Relaxed structures from a DFT study of the asymmetric 27.8° grain boundary (2 -8 7)/(-10 4 1) (Σ13) in L12 Al3Sc

They can include metastable forms and reference structures, such as a clean host or a free molecule. Learned potentials proposed many of the starting structures, and made any amorphous part.

A form of the boundary (252 Al and 84 Sc atoms), relaxed in r2SCAN:
336
Lattice="12.2598 0 0.0024 4.0866 14.7345 0.0106 5.0584 -0.1371 32.5764" pbc="T T T"
Al 0 0 0
Al 2.732 0.937 0.182
Al 4.768 8.315 0.219
Al 5.46 1.882 0.363
Sc 7.484 9.266 0.394
Al 8.187 2.833 0.567
Al 10.208 10.207 0.585
Al 10.898 3.764 0.741
Sc 12.928 11.161 0.794
Al 13.633 4.71 0.901
Al 15.663 12.092 0.974
Al 4.098 5.656 1.126
Sc 6.13 13.031 1.148
Al 6.817 6.605 1.318
Al 8.855 13.972 1.339
Sc 7.499 0.195 1.52
Al 9.53 7.559 1.512
Al 10.22 1.131 1.702
Al 12.249 8.511 1.69
Sc 12.949 2.071 1.867
Al 14.981 9.452 1.912
Al 3.42 3.018 2.048
Al 5.445 10.395 2.121
Sc 6.151 3.946 2.265
Al 8.162 11.332 2.307
Al 8.866 4.911 2.46
Al 10.901 12.293 2.518
Sc 11.588 5.853 2.582
Al 13.608 13.224 2.688
Al 14.316 6.805 2.79
Al 16.347 14.161 2.853
Sc 4.77 7.749 3.047
Al 2.701 0.355 3.06
Al 5.456 1.299 3.212
Al 7.49 8.689 3.205
Al 8.207 2.275 3.461
Sc 10.216 9.645 3.451
Al 10.902 3.202 3.572
Al 12.932 10.589 3.629
Al 13.662 4.156 3.714
Sc 15.654 11.526 3.837
Al 4.12 5.088 3.962
Al 6.829 6.022 4.135
Al 6.113 12.459 4.055
Sc 8.836 13.397 4.2
Al 9.559 6.988 4.336
Al 11.572 14.379 4.419
Sc 10.23 0.556 4.532
Al 12.263 7.937 4.491
Al 12.94 1.535 4.692
Al 14.982 8.887 4.763
Sc 3.426 2.455 4.865
Al 5.422 9.827 4.986
Al 6.158 3.382 5.093
Al 8.119 10.743 5.147
Al 11.651 5.295 5.315
Sc 8.923 4.404 5.387
Al 10.908 11.766 5.433
Al 13.535 12.64 5.537
Sc 14.336 6.246 5.551
Al 16.343 13.637 5.738
Al 4.727 7.137 5.943
Al 5.392 0.734 6.025
Sc 7.449 8.035 5.955
Al 6.725 14.546 5.96
Al 8.292 1.769 6.313
Al 10.232 8.987 6.283
Al 13.723 3.672 6.52
Sc 12.893 9.99 6.48
Al 15.615 10.977 6.662
Al 3.976 4.582 7.035
Al 6.714 5.413 6.978
Al 8.836 12.787 7.005
Sc 6.093 11.891 7.075
Al 12.194 7.188 7.162
Al 14.217 14.513 7.258
Sc 12.554 1.239 7.517
Sc 11.442 14.06 7.518
Al 3.248 1.813 7.64
Al 11.36 4.136 7.592
Al 9.399 6.547 7.615
Al 14.919 8.288 7.593
Al 5.409 9.112 7.745
Sc 6.034 2.711 7.829
Al 8.201 9.892 7.884
Al 8.83 3.972 8.387
Al 11.19 11.437 8.403
Al 16.16 13.193 8.639
Sc 14.046 5.762 8.735
Al 4.847 0.043 8.897
Al 6.994 7.379 8.865
Al 9.215 1.414 9.077
Sc 11.058 8.754 9.123
Al 16.025 10.472 9.247
Al 14.035 2.977 9.419
Al 13.439 13.242 9.537
Al 6.631 4.732 9.601
Al 11.355 5.984 9.664
Al 3.983 7.446 9.726
Sc 8.649 11.929 9.66
Sc 2.004 0.09 9.786
Al 13.346 10.468 9.982
Al 6.74 1.497 10.194
Sc 11.293 3.163 10.243
Al 3.95 4.576 10.155
Al 8.629 9.074 10.365
Al 5.894 12.054 10.361
Al 11.417 0.299 10.568
Al 10.826 13.519 10.563
Sc 8.735 6.198 10.721
Al 13.389 7.707 10.715
Al 3.967 1.876 10.866
Sc 5.901 9.233 10.925
Al 8.638 3.33 11.173
Al 10.708 10.722 11.196
Al 13.411 4.856 11.351
Sc 15.413 12.214 11.372
Al 5.955 6.416 11.579
Al 8.022 13.813 11.577
Sc 8.754 0.472 11.809
Al 10.7 7.884 11.798
Al 13.425 1.979 11.905
Al 15.447 9.365 11.855
Sc 5.94 3.567 12.108
Al 7.919 10.933 12.186
Al 10.708 5.027 12.343
Al 12.74 12.391 12.287
Sc 15.48 6.55 12.425
Al 17.517 13.928 12.441
Al 5.964 0.7 12.703
Al 7.925 8.072 12.776
Sc 12.747 9.571 12.836
Al 10.725 2.204 12.877
Al 3.222 3.714 12.994
Al 5.228 11.082 13.046
Al 7.979 5.231 13.297
Sc 10.019 12.61 13.253
Al 12.753 6.746 13.431
Al 14.822 14.099 13.441
Sc 3.222 0.895 13.639
Al 5.231 8.274 13.63
Al 7.988 2.399 13.839
Al 10.008 9.773 13.837
Sc 12.768 3.901 13.994
Al 14.778 11.259 13.998
Al 5.251 5.433 14.187
Al 7.294 12.807 14.221
Sc 10.016 6.93 14.422
Al 12.067 14.293 14.408
Al 12.757 1.072 14.575
Al 14.792 8.439 14.553
Al 5.266 2.592 14.762
Sc 7.278 9.971 14.809
Al 10.031 4.091 14.971
Al 12.06 11.463 14.958
Al 14.805 5.608 15.118
Sc 16.83 12.971 15.14
Al 9.346 14.497 15.348
Al 7.287 7.125 15.367
Sc 10.033 1.255 15.525
Al 12.07 8.632 15.511
Al 14.807 2.774 15.702
Al 16.824 10.134 15.716
Sc 7.297 4.293 15.922
Al 9.336 11.659 15.919
Al 12.077 5.792 16.086
Al 14.11 13.16 16.1
Al 2.532 -0.058 16.288
Sc 4.576 7.31 16.288
Al 7.301 1.459 16.475
Al 9.334 8.827 16.489
Al 12.075 2.96 16.657
Sc 14.114 10.326 16.654
Al 4.587 4.485 16.859
Al 6.605 11.845 16.873
Al 9.342 5.987 17.064
Sc 11.378 13.364 17.05
Al 12.065 0.122 17.228
Al 14.124 7.494 17.209
Sc 4.582 1.648 17.436
Al 6.606 9.012 17.458
Al 9.352 3.156 17.617
Al 11.381 10.528 17.604
Sc 14.134 4.648 17.767
Al 16.146 12.027 17.813
Al 6.62 6.181 18.023
Al 8.654 13.547 18
Al 9.344 0.326 18.168
Sc 11.395 7.689 18.154
Al 14.117 1.812 18.354
Al 16.161 9.186 18.389
Al 6.633 3.36 18.577
Sc 8.643 10.718 18.581
Al 11.403 4.847 18.739
Al 13.423 12.22 18.736
Al 16.18 6.345 18.945
Sc 18.189 13.724 18.936
Al 6.589 0.52 19.134
Al 8.659 7.873 19.145
Sc 11.392 2.009 19.322
Al 13.433 9.388 19.278
Al 16.183 3.537 19.529
Al 18.189 10.905 19.581
Sc 8.665 5.048 19.739
Al 10.686 12.415 19.698
Al 13.486 6.548 19.8
Al 15.447 13.919 19.873
Al 3.894 0.691 20.135
Sc 5.931 8.069 20.15
Al 10.703 9.592 20.233
Al 8.671 2.228 20.289
Al 13.493 3.686 20.39
Sc 15.472 11.053 20.468
Al 5.964 5.254 20.72
Al 7.986 12.641 20.671
Al 10.711 6.735 20.777
Sc 12.658 14.147 20.767
Al 13.389 0.807 20.998
Al 15.456 8.204 20.996
Sc 5.998 2.405 21.203
Al 8 9.763 21.224
Al 10.703 3.897 21.38
Al 12.773 11.289 21.402
Sc 15.51 5.386 21.651
Al 17.445 12.743 21.71
Al 8.022 6.912 21.86
Sc 12.676 8.421 21.854
Al 10.585 1.1 22.012
Al 9.994 14.32 22.007
Al 15.517 2.565 22.215
Al 12.782 5.545 22.211
Sc 10.118 11.456 22.333
Al 17.461 10.043 22.42
Al 14.671 13.122 22.381
Al 8.065 4.151 22.594
Al 17.428 7.173 22.85
Sc 19.407 14.529 22.79
Sc 12.762 2.69 22.915
Al 10.056 8.635 22.911
Al 7.972 1.377 23.038
Al 14.78 9.887 22.975
Al 7.376 11.642 23.156
Al 5.386 4.147 23.328
Sc 10.353 5.865 23.452
Al 12.196 13.205 23.498
Al 14.417 7.24 23.711
Al 16.564 14.577 23.679
Sc 7.366 8.857 23.841
Al 5.251 1.426 23.936
Al 10.222 3.182 24.173
Al 12.581 10.647 24.189
Al 13.211 4.727 24.691
Sc 15.377 11.908 24.747
Al 16.002 5.507 24.831
Al 18.163 12.806 24.935
Al 6.492 6.332 24.982
Al 12.012 8.072 24.961
Al 10.051 10.483 24.983
Sc 9.97 0.559 25.058
Sc 8.858 13.38 25.058
Al 7.194 0.107 25.317
Al 9.217 7.431 25.414
Sc 15.318 2.729 25.5
Al 17.435 10.037 25.541
Al 12.575 1.832 25.571
Al 14.697 9.207 25.598
Al 5.796 3.642 25.914
Sc 8.519 4.629 26.095
Al 7.688 10.947 26.055
Al 11.18 5.632 26.293
Al 13.119 12.851 26.263
Al 14.686 0.073 26.615
Sc 13.962 6.584 26.62
Al 16.684 7.482 26.633
Al 16.019 13.885 26.55
Al 5.068 0.983 26.837
Al 7.876 1.98 27.038
Sc 7.075 8.373 27.024
Al 10.504 2.853 27.143
Sc 12.488 10.215 27.188
Al 9.76 9.324 27.261
Al 13.292 3.876 27.428
Al 15.253 11.237 27.482
Al 15.99 4.792 27.589
Sc 17.985 12.164 27.71
Al 6.429 5.732 27.813
Al 8.471 13.084 27.883
Sc 11.181 14.063 28.043
Al 9.148 6.682 28.085
Al 9.84 0.24 28.157
Al 11.852 7.631 28.239
Sc 12.575 1.222 28.375
Al 14.583 8.598 28.441
Al 15.298 2.16 28.52
Al 17.292 9.531 28.613
Sc 5.757 3.094 28.739
Al 8.48 4.03 28.946
Al 7.749 10.463 28.861
Al 10.509 11.417 29.004
Sc 11.195 4.975 29.125
Al 13.204 12.344 29.115
Al 13.921 5.93 29.37
Al 15.955 13.32 29.363
Sc 16.642 6.87 29.529
Al 18.71 14.264 29.515
Al 5.064 0.458 29.723
Al 7.095 7.815 29.786
Al 7.804 1.395 29.887
Sc 9.824 8.766 29.993
Al 10.51 2.326 30.058
Al 12.545 9.708 30.115
Al 13.249 3.287 30.269
Sc 15.26 10.673 30.31
Al 15.966 4.225 30.455
Al 17.991 11.601 30.528
Al 6.43 5.167 30.663
Sc 8.462 12.548 30.708
Al 9.162 6.108 30.885
Al 11.191 13.488 30.874
Al 11.881 7.06 31.064
Sc 13.912 14.424 31.056
Al 12.556 0.647 31.236
Al 14.594 8.014 31.258
Sc 15.281 1.588 31.427
Al 17.314 8.963 31.449
Al 5.748 2.527 31.601
Al 7.778 9.909 31.675
Sc 8.483 3.458 31.781
Al 10.513 10.855 31.834
Al 11.203 4.412 31.99
Al 13.224 11.786 32.008
Sc 13.928 5.353 32.181
Al 15.951 12.737 32.213
Al 16.643 6.304 32.357
Al 18.679 13.682 32.394
Sc 7.102 7.23 32.576

A form of the boundary (252 Al and 84 Sc atoms), relaxed in r2SCAN:
336
Lattice="12.2598 0 0.0035 4.0866 14.7345 0.0101 5.3423 -0.1075 32.5413" pbc="T T T"
Al 0 0 0
Al 2.731 0.94 0.183
Al 4.768 8.309 0.236
Al 5.456 1.886 0.362
Sc 7.483 9.266 0.403
Al 8.181 2.835 0.554
Al 10.212 10.203 0.592
Al 10.9 3.769 0.715
Sc 12.931 11.159 0.793
Al 13.631 4.711 0.898
Al 15.665 12.086 0.988
Al 4.091 5.659 1.132
Sc 6.132 13.032 1.152
Al 6.81 6.609 1.316
Al 8.856 13.972 1.344
Sc 7.498 0.188 1.503
Al 9.528 7.568 1.51
Al 10.218 1.128 1.687
Al 12.25 8.514 1.688
Sc 12.95 2.067 1.862
Al 14.981 9.449 1.93
Al 3.416 3.016 2.049
Al 5.444 10.391 2.143
Sc 6.136 3.957 2.258
Al 8.167 11.329 2.312
Al 8.855 4.914 2.439
Al 10.905 12.289 2.516
Sc 11.578 5.86 2.555
Al 13.615 13.216 2.689
Al 14.31 6.806 2.804
Al 16.357 14.152 2.856
Al 2.719 0.352 3.05
Sc 4.767 7.743 3.07
Al 5.468 1.3 3.208
Al 7.487 8.697 3.22
Al 8.176 2.269 3.407
Al 10.886 3.206 3.525
Sc 10.22 9.651 3.468
Al 12.941 10.594 3.636
Al 13.646 4.145 3.717
Sc 15.653 11.514 3.86
Al 4.106 5.09 3.974
Al 6.819 6.027 4.143
Al 6.118 12.443 4.057
Sc 8.848 13.39 4.201
Al 9.559 7.007 4.343
Al 11.585 14.369 4.397
Sc 10.231 0.551 4.506
Al 12.273 7.937 4.476
Al 12.946 1.517 4.697
Al 14.989 8.885 4.792
Sc 3.428 2.447 4.868
Al 5.409 9.833 5.036
Al 6.152 3.392 5.087
Al 8.125 10.74 5.176
Sc 8.897 4.418 5.335
Al 11.631 5.285 5.251
Al 10.932 11.776 5.438
Sc 14.325 6.223 5.575
Al 13.582 12.657 5.589
Al 16.379 13.594 5.731
Al 6.776 14.529 5.925
Al 5.436 0.735 6.019
Al 4.715 7.152 6.017
Sc 7.437 8.04 5.964
Al 8.219 1.773 6.233
Al 10.828 2.599 6.346
Al 10.218 9.014 6.326
Sc 12.912 9.997 6.462
Al 13.707 3.626 6.557
Al 15.638 10.961 6.866
Al 4.001 4.559 7.003
Al 6.721 5.419 6.985
Al 8.89 12.806 7.007
Al 12.22 7.228 7.129
Sc 6.141 11.915 7.081
Al 14.341 14.622 7.251
Sc 12.814 1.09 7.522
Sc 11.547 14.081 7.495
Al 3.348 1.77 7.623
Al 11.532 4.64 7.724
Al 9.404 6.642 7.671
Al 14.866 8.355 7.69
Sc 6.06 2.728 7.843
Al 5.301 9.218 7.872
Al 8.095 9.875 7.941
Al 8.949 3.977 8.31
Al 11.373 11.485 8.442
Al 16.251 13.152 8.604
Sc 14.128 5.775 8.746
Al 7.001 7.387 8.845
Al 4.967 0.042 8.907
Al 9.272 1.432 9.084
Sc 11.268 8.798 9.147
Al 14.196 2.982 9.415
Al 13.583 13.22 9.488
Al 6.773 4.722 9.601
Sc 8.804 11.925 9.648
Al 4.082 7.469 9.735
Sc 2.138 0.071 9.79
Al 11.522 6.089 9.845
Al 13.635 10.456 9.846
Al 4.085 4.604 10.136
Al 6.848 1.516 10.191
Sc 11.418 3.184 10.168
Al 8.79 9.077 10.338
Al 6.053 12.045 10.353
Al 11.539 0.306 10.52
Al 10.967 13.537 10.549
Sc 8.852 6.222 10.708
Al 13.569 7.736 10.724
Al 4.098 1.883 10.863
Sc 6.072 9.228 10.908
Al 8.773 3.347 11.155
Al 10.878 10.745 11.177
Sc 15.572 12.217 11.316
Al 13.552 4.85 11.361
Al 6.091 6.423 11.57
Al 8.158 13.81 11.566
Sc 8.888 0.488 11.786
Al 10.83 7.922 11.811
Al 15.606 9.39 11.78
Al 13.55 1.989 11.883
Sc 6.072 3.579 12.103
Al 8.08 10.939 12.172
Al 10.833 5.023 12.342
Al 12.899 12.411 12.268
Sc 15.622 6.557 12.424
Al 17.65 13.937 12.423
Al 6.102 0.712 12.696
Al 10.866 2.217 12.844
Al 8.074 8.086 12.763
Sc 12.9 9.592 12.809
Al 3.359 3.724 12.99
Al 5.373 11.089 12.996
Sc 10.168 12.627 13.237
Al 8.116 5.245 13.288
Al 12.891 6.759 13.414
Al 14.968 14.112 13.407
Sc 3.361 0.909 13.623
Al 5.375 8.287 13.609
Al 8.131 2.415 13.824
Al 10.156 9.794 13.829
Sc 12.906 3.908 13.989
Al 14.934 11.273 13.955
Al 5.391 5.441 14.18
Al 7.438 12.82 14.201
Sc 10.157 6.943 14.411
Al 12.213 14.307 14.386
Al 14.94 8.455 14.522
Al 12.896 1.083 14.556
Al 5.406 2.603 14.754
Sc 7.422 9.984 14.787
Al 12.21 11.481 14.934
Al 10.167 4.101 14.961
Al 14.945 5.621 15.106
Sc 16.974 12.983 15.11
Al 9.488 14.511 15.332
Al 7.431 7.138 15.354
Sc 10.175 1.266 15.507
Al 12.217 8.647 15.489
Al 14.948 2.786 15.692
Al 16.971 10.15 15.692
Sc 7.435 4.307 15.919
Al 9.481 11.678 15.898
Al 12.218 5.805 16.068
Al 14.256 13.175 16.074
Al 2.676 -0.044 16.27
Sc 4.719 7.323 16.27
Al 7.433 1.452 16.481
Al 9.47 8.822 16.487
Sc 14.253 10.32 16.636
Al 12.207 2.949 16.657
Al 4.717 4.477 16.863
Al 6.741 11.841 16.863
Sc 11.514 13.361 17.048
Al 9.471 5.98 17.066
Al 12.201 0.116 17.223
Al 14.258 7.489 17.201
Sc 4.715 1.644 17.445
Al 6.744 9.006 17.449
Al 9.478 3.146 17.621
Al 11.522 10.526 17.594
Sc 14.267 4.644 17.768
Al 16.283 12.024 17.801
Al 6.749 6.172 18.033
Al 8.793 13.544 17.999
Sc 11.532 7.684 18.144
Al 9.476 0.32 18.169
Al 14.251 1.807 18.354
Al 16.298 9.186 18.375
Al 6.754 3.354 18.6
Sc 8.783 10.719 18.566
Al 11.532 4.833 18.726
Al 13.558 12.212 18.731
Al 16.314 6.34 18.946
Sc 18.328 13.719 18.932
Al 6.721 0.515 19.148
Al 8.798 7.868 19.141
Sc 11.521 2 19.318
Al 13.573 9.382 19.267
Al 16.315 3.538 19.559
Al 18.329 10.904 19.565
Sc 8.789 5.036 19.746
Al 10.822 12.41 19.711
Al 13.615 6.541 19.792
Al 15.586 13.915 19.859
Al 4.039 0.69 20.132
Sc 6.067 8.07 20.131
Al 10.855 9.604 20.213
Al 8.79 2.216 20.287
Al 13.608 3.688 20.383
Sc 15.617 11.048 20.452
Al 10.859 6.705 20.744
Al 8.139 12.638 20.672
Al 6.082 5.237 20.775
Sc 12.801 14.139 20.769
Al 13.53 0.818 20.989
Al 15.598 8.204 20.985
Sc 6.117 2.41 21.239
Al 8.136 9.777 21.194
Al 10.81 3.882 21.378
Al 12.915 11.28 21.4
Sc 15.617 5.399 21.647
Al 17.591 12.744 21.692
Al 8.12 6.891 21.831
Sc 12.836 8.405 21.847
Al 10.722 1.09 22.006
Al 10.15 14.321 22.035
Al 15.635 2.582 22.202
Al 12.899 5.55 22.217
Al 17.604 10.023 22.419
Sc 10.271 11.443 22.387
Al 14.841 13.111 22.364
Al 8.054 4.171 22.709
Al 10.167 8.538 22.71
Al 17.606 7.158 22.82
Sc 19.551 14.556 22.765
Sc 12.885 2.702 22.907
Al 14.916 9.905 22.954
Al 8.105 1.407 23.067
Al 7.493 11.645 23.14
Sc 10.421 5.829 23.408
Al 12.417 13.195 23.471
Al 16.722 14.585 23.648
Al 14.688 7.241 23.71
Sc 7.561 8.852 23.809
Al 5.437 1.475 23.951
Al 10.316 3.142 24.113
Al 12.74 10.65 24.245
Al 13.594 4.752 24.614
Al 16.387 5.409 24.682
Sc 15.629 11.899 24.712
Al 10.157 9.987 24.831
Al 6.822 6.272 24.865
Al 12.285 7.985 24.884
Al 18.341 12.857 24.932
Sc 8.875 13.537 25.033
Sc 10.142 0.546 25.06
Al 7.348 0.005 25.304
Al 9.469 7.399 25.426
Al 12.799 1.821 25.548
Sc 15.547 2.712 25.473
Al 14.968 9.208 25.57
Al 17.688 10.068 25.551
Al 6.051 3.666 25.689
Al 7.981 11.001 25.998
Sc 8.777 4.63 26.093
Al 11.471 5.613 26.229
Al 10.86 12.028 26.209
Al 13.47 12.854 26.322
Al 16.974 7.476 26.538
Al 16.253 13.892 26.536
Al 14.913 0.098 26.63
Sc 14.252 6.587 26.591
Al 5.309 1.033 26.824
Al 8.107 1.97 26.966
Sc 7.364 8.405 26.98
Al 10.757 2.851 27.117
Sc 12.792 10.209 27.219
Al 10.058 9.342 27.304
Al 13.563 3.887 27.379
Al 16.28 4.794 27.519
Al 15.537 11.236 27.467
Sc 18.261 12.18 27.687
Al 6.7 5.742 27.763
Al 8.743 13.11 27.858
Sc 11.457 14.076 28.048
Al 9.416 6.69 28.079
Al 10.104 0.258 28.158
Al 12.13 7.62 28.212
Sc 12.84 1.237 28.353
Al 14.869 8.6 28.411
Al 15.57 2.184 28.498
Al 17.583 9.537 28.581
Sc 6.036 3.113 28.695
Al 8.042 10.482 28.838
Al 8.748 4.033 28.919
Al 10.803 11.421 29.03
Sc 11.469 4.976 29.087
Al 13.513 12.358 29.148
Al 14.201 5.93 29.335
Al 16.221 13.327 29.347
Sc 16.922 6.884 29.485
Al 18.97 14.275 29.505
Al 5.332 0.475 29.699
Al 7.379 7.821 29.751
Al 8.074 1.411 29.866
Al 10.784 2.338 30.039
Sc 10.111 8.767 30
Al 12.834 9.713 30.115
Al 13.522 3.298 30.243
Sc 15.553 10.67 30.297
Al 16.245 4.236 30.411
Al 18.273 11.611 30.506
Al 6.707 5.178 30.625
Sc 8.739 12.56 30.693
Al 9.439 6.113 30.867
Al 11.471 13.499 30.868
Al 12.161 7.059 31.045
Sc 14.19 14.439 31.052
Al 12.833 0.655 31.211
Al 14.879 8.018 31.238
Sc 15.556 1.595 31.403
Al 17.598 8.968 31.423
Al 6.024 2.541 31.567
Al 8.058 9.916 31.657
Sc 8.758 3.468 31.762
Al 10.789 10.858 31.84
Al 11.477 4.424 31.963
Al 13.508 11.792 32.001
Sc 14.206 5.361 32.152
Al 16.233 12.741 32.193
Al 16.921 6.318 32.319
Al 18.958 13.687 32.372
Sc 7.386 7.26 32.541
